Relaxed point defects in LiAlGeSe4 (I-4)

Each is one defect in a periodic cell, named by the atoms that it adds and removes. Nearby atoms may have rearranged, and its site needn't be the most stable one. Unless it was free, the lattice is the bulk crystal's, which may come from another functional.

One interstitial Ge atom (Al8Ge9Li8Se32, charge +2), relaxed in r2SCAN+rVV10:
57
Lattice="-11.8249 0 0 0 -11.8249 0 -5.9125 -5.9125 9.9613" pbc="T T T"
Al -2.85 -2.954 -0.001
Se -7.344 -1.638 1.23
Se -4.409 -10.313 1.326
Se -10.393 -10.184 1.262
Se -7.479 -7.534 1.269
Se -1.557 -7.418 1.279
Se -4.36 -4.411 1.301
Se -10.26 -4.291 1.269
Se -1.496 -1.506 1.331
Ge -6.108 -9.069 2.4
Ge -11.632 -2.759 2.404
Ge -5.942 -2.994 2.54
Ge -11.81 -8.824 2.553
Ge -2.948 -5.929 3.047
Se -4.55 -13.286 3.649
Se -10.276 -13.105 3.627
Se -7.467 -10.56 3.61
Se -10.395 -7.275 3.626
Se -7.36 -4.54 3.617
Se -13.202 -10.363 3.659
Se -4.816 -7.668 3.846
Se -12.934 -4.162 3.838
Li -8.872 -14.781 4.989
Li -14.782 -14.643 5.025
Al -5.983 -11.879 4.972
Al -11.76 -11.77 4.973
Li -8.851 -8.87 4.964
Al -11.697 -5.871 5.043
Al -6.049 -5.941 5.027
Li -14.774 -9 5.055
Se -13.295 -7.256 6.136
Se -4.43 -4.566 6.101
Se -7.364 -13.258 6.346
Se -13.214 -13.177 6.258
Se -4.525 -10.482 6.262
Se -10.368 -10.386 6.329
Se -7.379 -7.321 6.394
Se -10.345 -4.504 6.41
Ge -14.784 -11.832 7.415
Ge -14.785 -5.91 7.411
Ge -8.873 -11.822 7.469
Ge -8.864 -5.92 7.578
Se -13.417 -16.229 8.597
Se -16.19 -13.36 8.556
Se -10.305 -13.319 8.634
Se -13.383 -10.302 8.556
Se -7.446 -10.331 8.644
Se -16.159 -7.422 8.586
Se -7.484 -16.186 8.712
Se -10.248 -7.479 8.711
Al -14.831 -14.783 9.878
Al -8.981 -14.784 9.943
Li -11.907 -11.867 9.913
Li -17.652 -11.776 9.907
Al -14.742 -8.868 9.865
Li -11.812 -5.918 9.905
Li -5.904 -5.908 9.924

One interstitial Ge atom (Al8Ge9Li8Se32, charge +3, atomic moments summing to 0.7 μB), relaxed in r2SCAN+rVV10:
57
Lattice="-11.8249 0 0 0 -11.8249 0 -5.9125 -5.9125 9.9613" pbc="T T T"
Li -5.869 -11.835 0.048
Al -8.852 -8.848 0.013
Al -8.898 -2.973 0.012
Li -11.853 -11.816 0.057
Se -1.431 -7.477 1.117
Se -4.478 -4.354 1.136
Se -10.326 -10.216 1.329
Se -4.321 -10.237 1.322
Se -7.426 -7.438 1.342
Se -7.399 -1.614 1.312
Se -1.593 -1.583 1.316
Se -10.313 -4.381 1.352
Ge -5.947 -8.924 2.395
Ge -11.803 -2.898 2.396
Ge -2.951 -5.924 2.526
Ge -11.786 -8.878 2.581
Ge -5.955 -2.948 2.581
Se -10.468 -13.264 3.643
Se -4.484 -13.276 3.627
Se -13.262 -10.373 3.625
Se -7.285 -10.389 3.636
Se -10.459 -7.273 3.657
Se -7.284 -4.555 3.654
Se -4.551 -7.476 3.862
Se -13.189 -4.361 3.857
Li -8.855 -8.837 4.925
Li -8.88 -2.988 4.922
Al -5.905 -11.855 4.952
Al -11.844 -11.793 4.957
Li -14.868 -14.664 5.147
Al -11.798 -5.967 5.126
Al -5.934 -5.854 5.116
Li -14.677 -8.989 5.166
Se -7.368 -13.24 6.231
Se -10.382 -10.403 6.229
Se -13.229 -13.186 6.309
Se -4.509 -10.468 6.302
Se -7.347 -7.323 6.318
Se -10.372 -4.503 6.323
Se -13.279 -7.308 6.378
Se -4.45 -4.51 6.361
Ge -8.877 -11.822 7.369
Ge -14.788 -11.829 7.468
Ge -8.863 -5.919 7.478
Ge -14.784 -5.906 7.571
Se -7.46 -16.222 8.628
Se -16.159 -13.381 8.617
Se -10.281 -13.325 8.558
Se -13.426 -10.281 8.627
Se -7.466 -10.325 8.554
Se -10.277 -7.437 8.625
Se -13.37 -16.229 8.715
Se -16.2 -7.42 8.704
Al -8.94 -14.8 9.815
Li -11.937 -11.918 9.791
Li -17.619 -11.721 9.787
Al -8.803 -8.856 9.822

One interstitial Ge atom (Al8Ge9Li8Se32, charge +1, atomic moments summing to 0.6 μB), loosely relaxed in r2SCAN+rVV10:
57
Lattice="-11.8249 0 0 0 -11.8249 0 -5.9125 -5.9125 9.9613" pbc="T T T"
Al -3.076 -8.855 0.009
Al -2.85 -2.962 0.014
Se -10.255 -10.308 1.238
Se -7.458 -1.538 1.216
Se -4.436 -10.301 1.328
Se -7.481 -7.531 1.257
Se -1.54 -7.46 1.299
Se -4.403 -4.351 1.301
Se -10.259 -4.293 1.259
Se -1.473 -1.521 1.331
Ge -6.123 -9.052 2.433
Ge -11.622 -2.778 2.44
Ge -11.728 -8.917 2.487
Ge -6.009 -2.908 2.49
Ge -2.957 -5.942 2.847
Se -10.373 -7.31 3.638
Se -7.373 -4.507 3.62
Se -4.574 -13.249 3.652
Se -10.266 -13.119 3.675
Se -7.484 -10.546 3.657
Se -13.172 -10.401 3.664
Se -4.791 -7.614 3.81
Se -12.966 -4.227 3.793
Li -8.862 -14.791 5.025
Li -2.977 -14.67 4.981
Al -5.976 -11.856 4.992
Al -11.775 -11.795 4.999
Li -14.742 -8.971 5.013
Li -8.854 -8.854 5.013
Al -11.72 -5.926 5.021
Al -6.022 -5.888 5.008
Se -13.261 -7.296 6.218
Se -4.456 -4.526 6.174
Se -13.243 -13.204 6.273
Se -4.502 -10.457 6.263
Se -10.377 -10.401 6.347
Se -7.351 -13.247 6.363
Se -7.352 -7.284 6.381
Se -10.364 -4.529 6.384
Ge -14.789 -11.83 7.432
Ge -14.782 -5.91 7.399
Ge -8.871 -11.823 7.487
Ge -8.865 -5.91 7.571
Se -13.396 -16.219 8.556
Se -16.19 -13.347 8.595
Se -10.312 -13.331 8.622
Se -13.384 -10.306 8.582
Se -7.439 -10.319 8.636
Se -16.175 -7.42 8.559
Se -7.505 -16.182 8.736
Se -10.232 -7.478 8.714
Al -14.807 -14.808 9.868
Li -11.881 -11.86 9.932
Li -17.689 -11.786 9.944
Al -14.764 -8.848 9.857
Li -11.828 -5.919 9.891
Li -5.892 -5.907 9.915

Se in place of one Li atom (Al8Ge8Li7Se33, charge +1), relaxed in r2SCAN+rVV10:
56
Lattice="-11.8249 0 0 0 -11.8249 0 -5.9125 -5.9125 9.9613" pbc="T T T"
Al -3.001 -8.852 0.014
Al -2.995 -3.031 0.048
Li -5.901 -0.041 0.027
Al -8.885 -3.001 0.146
Se -4.383 -10.274 1.319
Se -1.468 -7.525 1.286
Se -7.365 -7.416 1.277
Se -4.472 -4.394 1.327
Se -1.574 -1.642 1.302
Se -10.352 -4.384 1.369
Se -7.451 -1.563 1.367
Se -10.043 -10.184 1.544
Ge -5.883 -8.837 2.466
Ge -11.914 -2.983 2.503
Ge -5.936 -2.978 2.525
Ge -11.878 -8.878 2.582
Se -13.241 -10.461 3.642
Se -10.496 -13.316 3.685
Se -4.543 -13.261 3.657
Se -7.289 -10.33 3.652
Se -10.431 -7.395 3.697
Se -4.5 -7.354 3.669
Se -13.262 -4.54 3.676
Se -7.329 -4.486 3.703
Li -2.938 -2.937 4.941
Al -11.84 -11.86 5.007
Al -5.933 -11.811 4.953
Li -2.963 -8.913 4.971
Al -11.846 -5.938 4.98
Al -5.918 -5.934 4.962
Li -8.907 -2.977 4.992
Li -8.846 -8.887 5.06
Se -7.385 -13.193 6.236
Se -4.453 -4.528 6.224
Se -13.296 -13.21 6.335
Se -10.422 -10.445 6.303
Se -4.519 -10.42 6.302
Se -13.255 -7.356 6.299
Se -7.305 -7.331 6.336
Se -10.395 -4.576 6.291
Ge -14.729 -5.873 7.387
Ge -14.839 -11.822 7.472
Ge -8.885 -11.833 7.457
Ge -8.892 -5.986 7.459
Se -7.575 -16.047 8.434
Se -16.201 -13.384 8.636
Se -10.276 -13.343 8.639
Se -13.49 -10.255 8.634
Se -13.374 -16.245 8.659
Se -7.514 -10.346 8.663
Se -10.26 -7.467 8.671
Se -16.145 -7.39 8.673
Se -17.217 -17.168 9.683
Al -14.694 -14.706 9.919
Li -11.838 -11.765 9.853
Li -5.9 -11.827 9.934

Se in place of one Li atom (Al8Ge8Li7Se33, charge -1), relaxed in r2SCAN+rVV10:
56
Lattice="-11.8249 0 0 0 -11.8249 0 -5.9125 -5.9125 9.9613" pbc="T T T"
Li -5.946 -11.788 0.014
Li -0.019 -5.847 0.015
Al -2.963 -8.832 0.094
Li -5.901 -5.979 0.083
Al -8.886 -8.743 0.238
Se -7.525 -1.684 1.059
Se -1.391 -1.559 1.129
Se -4.348 -4.347 1.243
Se -4.446 -10.186 1.408
Se -10.388 -10.142 1.431
Se -1.558 -7.383 1.382
Se -10.274 -4.383 1.366
Se -7.445 -7.367 1.556
Ge -5.978 -2.98 2.296
Ge -11.83 -2.948 2.417
Ge -11.886 -8.763 2.609
Ge -5.921 -8.82 2.643
Se -4.657 -13.235 3.467
Se -10.478 -13.208 3.591
Se -7.272 -4.44 3.635
Se -13.221 -4.427 3.661
Se -7.363 -10.335 3.782
Se -13.298 -10.244 3.813
Se -4.502 -7.34 3.831
Se -10.527 -7.283 3.876
Li -3.012 -2.86 4.766
Al -6.057 -11.973 4.923
Al -11.889 -11.826 4.932
Li -8.929 -2.942 4.859
Al -5.872 -5.784 5.033
Li -8.9 -8.797 5.14
Al -11.88 -5.764 5.123
Li -14.804 -8.712 5.372
Se -4.323 -10.771 6.054
Se -13.223 -13.358 6.201
Se -7.427 -13.327 6.313
Se -10.43 -10.497 6.283
Se -7.388 -7.108 6.313
Se -4.472 -4.286 6.26
Se -10.38 -4.376 6.36
Se -13.335 -7.045 6.547
Ge -14.696 -12.021 7.472
Ge -8.942 -11.891 7.474
Ge -8.872 -5.761 7.574
Ge -14.799 -5.516 7.649
Se -16.428 -8.57 7.832
Se -7.515 -10.341 8.539
Se -13.36 -10.48 8.634
Se -10.264 -7.384 8.619
Se -10.302 -13.385 8.705
Se -16.174 -13.35 8.74
Se -13.32 -15.917 8.814
Se -7.478 -16.264 8.909
Se -16.252 -6.585 9.228
Al -14.968 -8.994 9.69
Al -8.836 -8.836 9.89

Se in place of one Li atom (Al8Ge8Li7Se33, charge -3), loosely relaxed in r2SCAN+rVV10:
56
Lattice="-11.8249 0 0 0 -11.8249 0 -5.9125 -5.9125 9.9613" pbc="T T T"
Al -2.986 -8.873 0.001
Al -8.735 -8.798 0.034
Li -11.807 -5.803 0.046
Se -4.405 -4.398 1.197
Se -7.469 -1.595 1.205
Se -1.544 -7.428 1.265
Se -4.39 -10.223 1.401
Se -10.21 -10.119 1.383
Se -7.375 -7.376 1.422
Se -1.689 -1.557 1.391
Se -10.36 -4.287 1.484
Ge -5.929 -2.973 2.355
Ge -11.802 -8.774 2.478
Ge -11.963 -2.899 2.533
Ge -5.883 -8.806 2.563
Se -10.366 -7.206 3.519
Se -4.571 -13.317 3.62
Se -13.219 -10.304 3.639
Se -7.264 -4.461 3.615
Se -10.53 -13.209 3.702
Se -7.303 -10.348 3.706
Se -4.512 -7.334 3.8
Se -13.246 -4.449 3.781
Al -5.978 -11.916 4.929
Li -8.989 -8.824 4.918
Li -8.886 -2.947 4.864
Al -11.879 -11.737 4.988
Al -11.762 -5.921 4.976
Li -3.049 -14.842 5.095
Li -14.657 -8.764 5.09
Al -5.885 -5.804 5.061
Se -4.392 -10.567 6.089
Se -12.99 -7.385 6.213
Se -7.494 -7.196 6.174
Se -7.412 -13.251 6.272
Se -13.28 -13.174 6.274
Se -10.444 -10.389 6.334
Se -10.358 -4.451 6.266
Se -4.519 -4.515 6.422
Ge -14.774 -11.817 7.509
Ge -8.926 -11.837 7.491
Ge -8.887 -5.827 7.506
Ge -14.785 -6.06 7.766
Se -16.635 -8.344 8.115
Se -13.239 -15.957 8.632
Se -10.338 -13.414 8.623
Se -7.462 -10.262 8.557
Se -16.152 -13.291 8.734
Se -10.267 -7.376 8.674
Se -7.492 -16.281 8.8
Se -13.513 -10.285 8.764
Se -16.476 -6.609 9.842
Li -11.864 -11.836 9.887
Al -8.858 -8.851 9.938
Al -15.116 -8.759 9.913
Li -11.886 -17.614 9.953

Se in place of one Li atom (Al8Ge8Li7Se33, charge -2, atomic moments summing to 0.6 μB), relaxed in r2SCAN+rVV10:
56
Lattice="-11.8249 0 0 0 -11.8249 0 -5.9125 -5.9125 9.9613" pbc="T T T"
Li -5.919 -5.974 0.034
Li -0.005 -5.822 0.01
Al -8.826 -8.76 0.146
Al -2.963 -8.84 0.072
Se -7.484 -1.66 1.102
Se -4.367 -4.389 1.239
Se -1.556 -7.374 1.345
Se -1.524 -1.57 1.255
Se -4.427 -10.188 1.413
Se -10.352 -10.122 1.368
Se -10.307 -4.359 1.403
Se -7.431 -7.369 1.513
Ge -5.953 -2.98 2.319
Ge -11.88 -2.948 2.463
Ge -11.849 -8.75 2.554
Ge -5.912 -8.805 2.62
Se -4.607 -13.265 3.512
Se -10.49 -13.21 3.609
Se -7.294 -4.445 3.599
Se -7.344 -10.351 3.742
Se -10.433 -7.254 3.728
Se -13.211 -4.445 3.737
Se -13.258 -10.249 3.753
Se -4.525 -7.323 3.838
Al -6.013 -11.953 4.916
Al -11.88 -11.802 4.938
Li -8.905 -2.937 4.866
Li -3.05 -2.937 4.9
Li -8.921 -8.812 5.049
Al -5.901 -5.757 5.047
Al -11.811 -5.852 5.089
Li -14.731 -8.708 5.257
Se -4.337 -10.681 6.049
Se -13.245 -13.289 6.213
Se -7.4 -13.302 6.306
Se -10.432 -10.462 6.29
Se -7.43 -7.14 6.263
Se -10.361 -4.405 6.335
Se -4.578 -4.306 6.332
Se -13.175 -7.188 6.429
Ge -14.715 -11.932 7.472
Ge -8.93 -11.87 7.463
Ge -8.877 -5.794 7.56
Ge -14.847 -5.714 7.688
Se -16.49 -8.497 7.925
Se -7.506 -10.315 8.539
Se -13.304 -15.929 8.734
Se -10.297 -13.391 8.669
Se -16.158 -13.305 8.729
Se -13.402 -10.405 8.679
Se -10.265 -7.389 8.654
Se -7.488 -16.288 8.897
Se -16.349 -6.667 9.54
Al -15.022 -8.908 9.768
Al -8.854 -8.858 9.922
Li -11.876 -17.649 9.955

Se in place of one Al atom (Al7Ge8Li8Se33, charge +2, atomic moments summing to 0.7 μB), relaxed in r2SCAN+rVV10:
56
Lattice="-11.8249 0 0 0 -11.8249 0 -5.9125 -5.9125 9.9613" pbc="T T T"
Al -8.849 -8.859 0.011
Li -0.016 -5.923 0.015
Al -2.976 -2.948 0.012
Li -5.916 -5.899 0.064
Se -10.3 -10.277 1.277
Se -7.419 -7.485 1.33
Se -1.549 -7.494 1.329
Se -10.284 -4.361 1.303
Se -4.408 -4.321 1.333
Se -1.508 -1.544 1.275
Se -4.356 -10.282 1.365
Se -7.501 -1.547 1.374
Ge -11.776 -8.841 2.415
Ge -11.854 -2.99 2.401
Ge -5.907 -8.872 2.51
Ge -5.936 -2.949 2.514
Se -10.327 -13.248 3.473
Se -13.279 -10.41 3.529
Se -4.552 -13.253 3.681
Se -7.299 -10.395 3.675
Se -10.438 -7.382 3.673
Se -4.52 -7.348 3.659
Se -7.311 -4.484 3.664
Se -13.209 -4.443 3.659
Li -2.993 -2.963 4.948
Se -11.814 -11.833 4.988
Al -5.922 -11.817 5.002
Li -8.828 -8.859 4.974
Li -14.786 -8.826 5.006
Al -11.825 -5.906 4.958
Al -5.91 -5.911 4.972
Li -8.855 -2.989 4.999
Se -7.39 -13.199 6.298
Se -4.442 -10.438 6.287
Se -13.248 -7.285 6.284
Se -7.333 -7.304 6.289
Se -10.394 -4.53 6.279
Se -4.482 -4.509 6.28
Se -13.258 -13.324 6.475
Se -10.414 -10.319 6.477
Ge -14.783 -5.893 7.434
Ge -8.869 -5.925 7.434
Ge -14.821 -11.794 7.548
Ge -8.84 -11.842 7.556
Se -13.387 -16.158 8.581
Se -7.501 -16.233 8.627
Se -10.269 -7.497 8.568
Se -16.159 -7.414 8.619
Se -16.185 -13.364 8.653
Se -10.269 -13.323 8.698
Se -13.385 -10.306 8.674
Se -7.469 -10.281 8.663
Al -14.789 -8.845 9.945
Li -11.829 -5.927 9.946
Li -5.906 -5.909 9.895
Al -8.878 -14.812 9.954

Li in place of one Se atom (Al8Ge8Li9Se31, charge +1), relaxed in r2SCAN+rVV10:
56
Lattice="-11.8249 0 0 0 -11.8249 0 -5.9125 -5.9125 9.9613" pbc="T T T"
Al -2.993 -3.004 0.016
Li -0.224 -0.146 0.002
Al -2.896 -8.736 0.076
Al -9.291 -8.629 0.263
Se -7.29 -1.728 1.054
Se -4.412 -10.146 1.33
Se -7.541 -7.392 1.348
Se -1.413 -7.368 1.344
Se -10.303 -4.415 1.285
Se -4.402 -4.438 1.319
Se -1.579 -1.654 1.406
Li -8.771 -11.82 2.095
Ge -11.351 -8.678 2.117
Ge -5.979 -8.782 2.458
Ge -11.81 -3.037 2.47
Ge -5.913 -3.047 2.486
Se -12.794 -10.32 3.249
Se -10.359 -13.331 3.63
Se -4.59 -13.252 3.581
Se -7.375 -10.306 3.683
Se -4.59 -7.343 3.705
Se -13.186 -4.476 3.726
Se -7.362 -4.462 3.683
Se -10.36 -7.231 3.775
Li -14.529 -8.882 4.664
Al -11.768 -11.774 4.835
Al -5.944 -11.819 4.929
Li -2.98 -2.926 4.908
Al -5.942 -5.858 5.005
Li -8.893 -14.833 5.107
Li -8.882 -8.764 5.098
Al -11.834 -5.904 5.084
Se -13.245 -13.182 6.138
Se -4.375 -10.413 6.065
Se -10.407 -10.415 6.247
Se -7.374 -13.165 6.272
Se -4.503 -4.459 6.312
Se -13.329 -7.227 6.43
Se -7.346 -7.212 6.367
Se -10.466 -4.487 6.464
Ge -14.78 -11.827 7.331
Ge -8.901 -11.783 7.453
Ge -14.969 -5.923 7.565
Ge -8.869 -5.854 7.563
Se -16.277 -13.264 8.524
Se -13.426 -10.336 8.545
Se -7.506 -10.223 8.552
Se -7.465 -16.153 8.738
Se -10.24 -13.314 8.659
Se -16.334 -7.522 8.66
Se -10.25 -7.403 8.702
Se -13.984 -16.399 9.308
Li -5.985 -11.728 9.839
Li -11.748 -17.616 9.898
Li -11.884 -11.831 9.901
Al -14.851 -8.961 9.857

Li in place of one Se atom (Al8Ge8Li9Se31, charge +3), loosely relaxed in r2SCAN+rVV10:
56
Lattice="-11.8249 0 0 0 -11.8249 0 -5.9125 -5.9125 9.9613" pbc="T T T"
Al -3.01 -8.92 0.098
Al -2.9 -2.956 0.05
Li -11.701 -5.965 0.198
Se -7.26 -1.643 1.048
Se -7.475 -7.44 1.055
Se -4.463 -10.31 1.355
Se -1.605 -7.445 1.45
Se -10.218 -4.293 1.376
Se -4.33 -4.34 1.37
Se -1.494 -1.51 1.366
Li -8.817 -11.722 2.026
Ge -5.998 -8.807 2.339
Ge -5.895 -2.977 2.48
Ge -11.771 -2.902 2.478
Ge -12.311 -8.55 3.106
Se -4.609 -13.195 3.632
Se -7.457 -10.246 3.623
Se -4.62 -7.343 3.572
Se -7.352 -4.441 3.617
Se -10.381 -13.211 3.734
Se -13.194 -10.586 3.688
Se -13.127 -4.412 3.675
Se -10.431 -7.388 3.753
Al -6.06 -11.784 4.888
Li -3.051 -8.855 4.893
Al -5.944 -5.868 4.902
Li -3.026 -2.96 4.863
Li -8.837 -14.792 5.052
Al -11.757 -5.784 5.052
Al -11.733 -11.89 5.208
Li -8.905 -8.861 5.233
Se -4.624 -10.32 6.123
Se -13.247 -7.267 6.203
Se -4.485 -4.512 6.233
Se -7.354 -13.181 6.307
Se -7.332 -7.209 6.304
Se -13.41 -13.278 6.443
Se -10.407 -4.428 6.44
Se -10.405 -10.449 6.513
Ge -15.033 -11.682 7.369
Ge -14.891 -5.994 7.374
Ge -8.819 -5.836 7.519
Ge -8.798 -11.832 7.598
Se -16.204 -13.347 8.538
Se -13.48 -10.319 8.493
Se -16.225 -7.59 8.491
Se -10.154 -7.451 8.613
Se -7.443 -16.112 8.697
Se -10.226 -13.32 8.762
Se -7.386 -10.359 8.784
Al -14.017 -14.224 8.881
Se -13.897 -16.549 9.143
Li -6.148 -6.219 9.561
Li -11.691 -5.845 9.709
Li -11.785 -11.673 9.943
Al -14.787 -8.898 9.865

Li in place of one Se atom (Al8Ge8Li9Se31, charge -1), relaxed in r2SCAN+rVV10:
56
Lattice="-11.8249 0 0 0 -11.8249 0 -5.9125 -5.9125 9.9613" pbc="T T T"
Li -11.588 -11.526 0.016
Al -9.087 -9.331 0.052
Al -2.951 -8.834 0.115
Li -11.86 -6.031 0.137
Li -5.99 -5.906 0.095
Se -7.549 -7.667 1.149
Se -7.409 -1.469 1.175
Se -1.432 -1.455 1.189
Se -4.455 -10.289 1.313
Se -10.288 -4.256 1.259
Se -4.397 -4.218 1.289
Se -1.469 -7.61 1.46
Li -9.13 -11.403 2.19
Ge -11.639 -9.22 2.413
Ge -6.004 -8.861 2.412
Ge -11.816 -2.877 2.41
Ge -5.925 -2.853 2.47
Se -10.402 -7.365 3.619
Se -4.595 -7.348 3.568
Se -13.155 -4.39 3.624
Se -7.335 -4.42 3.559
Se -10.485 -13.156 3.677
Se -4.574 -13.171 3.684
Se -13.351 -10.45 3.812
Se -7.369 -10.304 3.79
Li -14.748 -14.711 4.945
Li -8.886 -14.746 4.935
Li -3.061 -8.89 4.948
Al -11.743 -5.92 4.875
Al -5.924 -5.859 4.877
Al -11.976 -11.809 5.08
Al -5.968 -11.797 5.066
Li -8.955 -8.729 5.111
Se -13.277 -7.301 6.113
Se -4.453 -4.502 6.166
Se -7.394 -13.224 6.331
Se -10.404 -10.464 6.321
Se -7.295 -7.218 6.28
Se -10.374 -4.486 6.27
Se -13.273 -13.276 6.427
Se -4.523 -10.44 6.38
Ge -14.71 -5.886 7.324
Ge -8.816 -5.828 7.448
Ge -8.916 -11.841 7.537
Ge -14.858 -11.901 7.571
Se -13.353 -16.167 8.414
Se -13.42 -10.3 8.638
Se -10.212 -7.404 8.552
Se -16.152 -7.307 8.598
Se -7.477 -16.151 8.696
Se -7.489 -10.352 8.708
Se -16.186 -13.444 8.795
Se -10.285 -13.331 8.755
Li -11.802 -5.823 9.749
Al -14.794 -8.806 9.859
Al -8.832 -8.792 9.917

Li in place of one Se atom (Al8Ge8Li9Se31, charge -3), relaxed in r2SCAN+rVV10:
56
Lattice="-11.8249 0 0 0 -11.8249 0 -5.9125 -5.9125 9.9613" pbc="T T T"
Al -8.972 -2.997 0.038
Al -2.883 -2.821 0.017
Al -8.961 -9.19 0.114
Li -11.841 -11.592 0.201
Li -11.757 -5.995 0.174
Se -7.406 -7.525 1.197
Se -4.429 -4.228 1.224
Se -7.366 -1.552 1.156
Se -4.424 -10.259 1.281
Se -1.531 -7.616 1.26
Se -1.478 -1.518 1.333
Se -10.346 -4.282 1.395
Li -9.012 -11.272 1.995
Ge -11.814 -9.327 2.222
Ge -5.887 -8.778 2.466
Ge -5.897 -2.886 2.491
Ge -11.9 -2.947 2.908
Se -10.56 -7.587 3.526
Se -10.2 -12.652 3.613
Se -4.434 -7.238 3.592
Se -13.55 -4.898 3.566
Se -4.522 -13.228 3.72
Se -7.317 -10.313 3.702
Se -7.291 -4.387 3.678
Se -13.384 -10.349 3.869
Li -8.993 -14.564 4.837
Al -11.973 -6.138 4.78
Al -5.861 -5.867 4.933
Li -14.658 -3.088 4.947
Al -5.945 -11.797 5.02
Al -11.806 -11.646 4.999
Li -8.992 -8.839 5
Li -3.039 -8.808 5.041
Se -10.418 -4.628 6.001
Se -13.191 -13.209 6.245
Se -7.332 -7.283 6.189
Se -7.391 -13.166 6.325
Se -4.525 -10.419 6.346
Se -4.471 -4.527 6.326
Se -13.259 -7.428 6.383
Se -10.453 -10.304 6.508
Ge -8.88 -5.871 7.329
Ge -14.801 -11.902 7.469
Ge -8.897 -11.757 7.526
Ge -14.689 -5.896 7.459
Se -13.291 -16.11 8.432
Se -7.52 -16.182 8.558
Se -10.302 -13.344 8.595
Se -13.472 -10.303 8.642
Se -10.217 -7.386 8.576
Se -16.099 -13.43 8.742
Se -7.474 -10.345 8.779
Se -16.136 -7.218 8.834
Li -11.802 -5.82 9.778
Al -8.906 -14.769 9.918
Li -11.852 -11.806 9.911

Li in place of one Se atom (Al8Ge8Li9Se31, charge +2, atomic moments summing to 0.6 μB), loosely relaxed in r2SCAN+rVV10:
56
Lattice="-11.8249 0 0 0 -11.8249 0 -5.9125 -5.9125 9.9613" pbc="T T T"
Al -2.988 -8.883 0.003
Al -2.923 -2.99 0.025
Li -11.718 -5.914 0.096
Se -7.449 -7.393 1.068
Se -7.3 -1.653 1.112
Se -1.434 -7.543 1.176
Se -4.429 -10.274 1.293
Se -4.349 -4.376 1.361
Se -10.234 -4.35 1.372
Se -1.512 -1.59 1.363
Li -8.822 -11.786 2.158
Ge -5.956 -8.793 2.303
Ge -11.795 -2.977 2.496
Ge -5.886 -2.998 2.5
Ge -12.607 -8.356 3.302
Se -4.573 -13.209 3.618
Se -13.191 -10.682 3.608
Se -7.402 -10.251 3.588
Se -4.585 -7.371 3.592
Se -10.388 -13.286 3.739
Se -10.474 -7.359 3.707
Se -13.155 -4.456 3.726
Se -7.326 -4.47 3.655
Al -6.006 -11.77 4.872
Li -2.969 -8.914 4.885
Al -5.931 -5.917 4.934
Li -3.001 -2.95 4.911
Li -8.842 -14.837 5.09
Al -11.764 -11.867 5.116
Li -8.939 -8.828 5.091
Al -11.747 -5.852 5.081
Se -4.613 -10.279 6.131
Se -7.335 -13.167 6.253
Se -7.347 -7.275 6.277
Se -4.49 -4.519 6.252
Se -10.397 -10.432 6.401
Se -13.267 -7.259 6.359
Se -13.383 -13.243 6.475
Se -10.416 -4.471 6.472
Ge -15.009 -11.656 7.352
Ge -14.899 -5.964 7.447
Ge -8.813 -11.81 7.516
Ge -8.826 -5.898 7.505
Se -16.193 -13.309 8.528
Se -13.494 -10.258 8.5
Se -7.458 -16.168 8.647
Se -10.189 -7.474 8.63
Se -10.238 -13.306 8.658
Se -7.413 -10.319 8.689
Se -16.289 -7.465 8.651
Al -14.015 -14.178 8.905
Se -13.836 -16.496 9.165
Li -11.702 -5.887 9.779
Li -11.771 -11.665 9.881
Al -14.833 -8.89 9.897
Li -6.065 -6.003 9.871

Li in place of one Ge atom (Al8Ge7Li9Se32, charge -3), relaxed in r2SCAN+rVV10:
56
Lattice="-11.8249 0 0 0 -11.8249 0 -5.9125 -5.9125 9.9613" pbc="T T T"
Li -11.694 -11.743 0.094
Al -8.885 -9.025 0.056
Al -2.927 -8.69 0.056
Li -0.127 -5.997 0.052
Se -4.426 -10.198 1.239
Se -7.388 -7.52 1.238
Se -4.374 -4.361 1.343
Se -10.345 -4.335 1.255
Se -7.45 -1.567 1.329
Se -1.488 -1.6 1.254
Se -10.161 -10.354 1.36
Se -1.649 -7.355 1.351
Li -11.822 -8.858 2.507
Ge -5.915 -8.867 2.485
Ge -11.832 -2.969 2.503
Ge -5.918 -2.963 2.492
Se -4.523 -13.25 3.645
Se -13.34 -10.53 3.607
Se -10.331 -7.202 3.642
Se -7.319 -4.497 3.649
Se -10.491 -13.302 3.733
Se -7.294 -10.358 3.714
Se -4.548 -7.391 3.739
Se -13.177 -4.445 3.749
Al -12.001 -11.801 4.91
Li -14.687 -8.999 4.918
Li -8.951 -8.735 4.918
Al -11.666 -5.929 4.94
Li -14.753 -14.74 5.013
Al -5.901 -11.811 4.986
Al -5.938 -5.927 4.998
Li -8.897 -2.992 5.008
Se -10.411 -10.448 6.163
Se -13.248 -7.287 6.201
Se -7.364 -13.202 6.263
Se -4.478 -10.467 6.344
Se -4.467 -4.532 6.264
Se -13.25 -13.247 6.399
Se -7.359 -7.269 6.36
Se -10.399 -4.48 6.413
Ge -8.939 -11.808 7.406
Ge -14.732 -5.927 7.421
Ge -14.804 -11.883 7.528
Ge -8.857 -5.852 7.543
Se -13.355 -16.207 8.542
Se -10.301 -13.358 8.54
Se -7.518 -10.31 8.579
Se -16.153 -7.427 8.598
Se -13.406 -10.316 8.676
Se -10.258 -7.425 8.68
Se -7.491 -16.208 8.773
Se -16.159 -13.368 8.754
Li -11.86 -17.708 9.942
Li -11.781 -11.848 9.933
Al -14.804 -8.854 9.947
Al -8.861 -8.897 9.946
